Relaxed structures from a DFT study of a free-standing (101) film of 6 cation layers cut from tetragonal (P42/nmc) Hf0.5Zr0.5O2; indexed on a 3.6 × 3.6 × 5.2 Å cell, Hf and Zr in alternate planes, bare

They can include metastable forms, forms that only their symmetry keeps from distorting, and reference structures, such as a clean host or a free molecule. Many lattices were held, and may come from another functional. Learned potentials proposed many of the starting structures, and made any amorphous part.

A film (12 Hf, 48 O and 12 Zr atoms), relaxed in r2SCAN+rVV10:
72
Lattice="7.1594 0 0 3.5797 6.2971 0 0 0 30.3" pbc="T T F"
O 3.575 0.229 6.986
O 7.163 0.229 6.982
O 5.363 3.721 7.175
O 8.94 3.723 7.174
Hf 3.572 4.642 7.812
Hf 7.153 4.641 7.81
Zr 1.774 1.398 7.893
Zr 5.354 1.407 7.896
O 3.569 2.316 8.474
O 7.149 2.311 8.478
O 5.362 5.82 8.72
O 8.948 5.824 8.717
O 3.572 4.432 9.878
O 7.156 4.433 9.874
O 1.782 1.661 10.123
O 5.358 1.662 10.123
Hf 3.569 2.548 10.714
Hf 7.15 2.548 10.714
Zr 5.362 5.662 10.777
Zr 8.942 5.661 10.775
O 3.572 0.25 11.36
O 7.151 0.255 11.356
O 5.366 3.762 11.605
O 8.94 3.762 11.606
O 3.573 2.353 12.796
O 7.153 2.352 12.799
O 5.36 5.91 13.097
O 8.943 5.909 13.097
Hf 3.572 0.486 13.669
Hf 7.152 0.486 13.669
Zr 5.363 3.61 13.691
Zr 8.942 3.61 13.692
O 3.573 4.478 14.287
O 7.152 4.481 14.283
O 1.785 1.727 14.551
O 5.36 1.727 14.551
O 3.574 0.301 15.737
O 7.151 0.302 15.734
O 5.364 3.869 16.028
O 8.941 3.87 16.027
Zr 1.784 1.557 16.63
Zr 5.363 1.557 16.63
Hf 3.573 4.729 16.605
Hf 7.153 4.729 16.605
O 3.573 2.443 17.215
O 7.154 2.441 17.217
O 5.36 5.973 17.487
O 8.944 5.972 17.489
O 3.574 4.562 18.683
O 7.151 4.563 18.681
O 1.785 1.803 18.954
O 5.363 1.805 18.952
Hf 3.574 2.679 19.526
Hf 7.154 2.679 19.525
Zr 5.365 5.784 19.583
Zr 8.945 5.784 19.583
O 3.576 0.396 20.184
O 7.154 0.398 20.182
O 5.361 3.891 20.421
O 8.939 3.891 20.419
O 3.569 2.509 21.577
O 7.151 2.509 21.578
O 5.365 6.046 21.812
O 8.946 6.043 21.814
Hf 3.58 0.629 22.376
Hf 7.159 0.629 22.376
Zr 5.361 3.685 22.509
Zr 8.941 3.683 22.508
O 3.574 4.659 23.125
O 7.152 4.66 23.124
O 1.775 1.788 23.318
O 5.355 1.787 23.315

A film (12 Hf, 48 O and 12 Zr atoms), relaxed in r2SCAN+rVV10:
72
Lattice="7.1594 0 0 3.5797 6.2971 0 0 0 30.3" pbc="T T F"
O 3.586 0.238 6.981
O 7.164 0.238 6.981
O 5.378 3.732 7.17
O 8.958 3.732 7.17
Hf 3.588 4.65 7.806
Hf 7.168 4.65 7.806
Zr 1.802 1.412 7.89
Zr 5.381 1.412 7.89
O 3.589 2.323 8.471
O 7.169 2.323 8.471
O 5.376 5.831 8.714
O 8.956 5.831 8.715
O 3.587 4.442 9.872
O 7.166 4.442 9.872
O 1.799 1.673 10.119
O 5.379 1.673 10.119
Hf 3.589 2.558 10.711
Hf 7.168 2.558 10.711
Zr 5.377 5.672 10.771
Zr 8.956 5.672 10.771
O 3.587 0.263 11.354
O 7.167 0.262 11.355
O 5.375 3.774 11.603
O 8.956 3.774 11.603
O 3.586 2.364 12.795
O 7.166 2.364 12.795
O 5.377 5.923 13.095
O 8.956 5.923 13.096
Hf 3.587 0.498 13.669
Hf 7.167 0.498 13.669
Zr 5.376 3.623 13.69
Zr 8.956 3.623 13.69
O 3.586 4.493 14.283
O 7.166 4.492 14.284
O 1.794 1.741 14.551
O 5.375 1.741 14.551
O 3.584 0.315 15.735
O 7.164 0.315 15.735
O 5.374 3.884 16.028
O 8.954 3.884 16.028
Zr 1.794 1.572 16.63
Zr 5.373 1.572 16.63
Hf 3.585 4.743 16.606
Hf 7.164 4.743 16.606
O 3.584 2.456 17.216
O 7.163 2.456 17.216
O 5.374 5.988 17.489
O 8.952 5.988 17.489
O 3.583 4.577 18.683
O 7.164 4.577 18.683
O 1.792 1.82 18.955
O 5.372 1.819 18.955
Hf 3.582 2.694 19.527
Hf 7.162 2.694 19.527
Zr 5.37 5.799 19.584
Zr 8.95 5.799 19.584
O 3.58 0.412 20.184
O 7.161 0.412 20.184
O 5.374 3.907 20.421
O 8.954 3.907 20.422
O 3.586 2.524 21.579
O 7.165 2.524 21.579
O 5.37 6.06 21.815
O 8.95 6.061 21.814
Hf 3.577 0.644 22.378
Hf 7.157 0.644 22.378
Zr 5.372 3.699 22.51
Zr 8.952 3.699 22.51
O 3.582 4.675 23.125
O 7.162 4.675 23.125
O 1.799 1.804 23.319
O 5.378 1.804 23.319
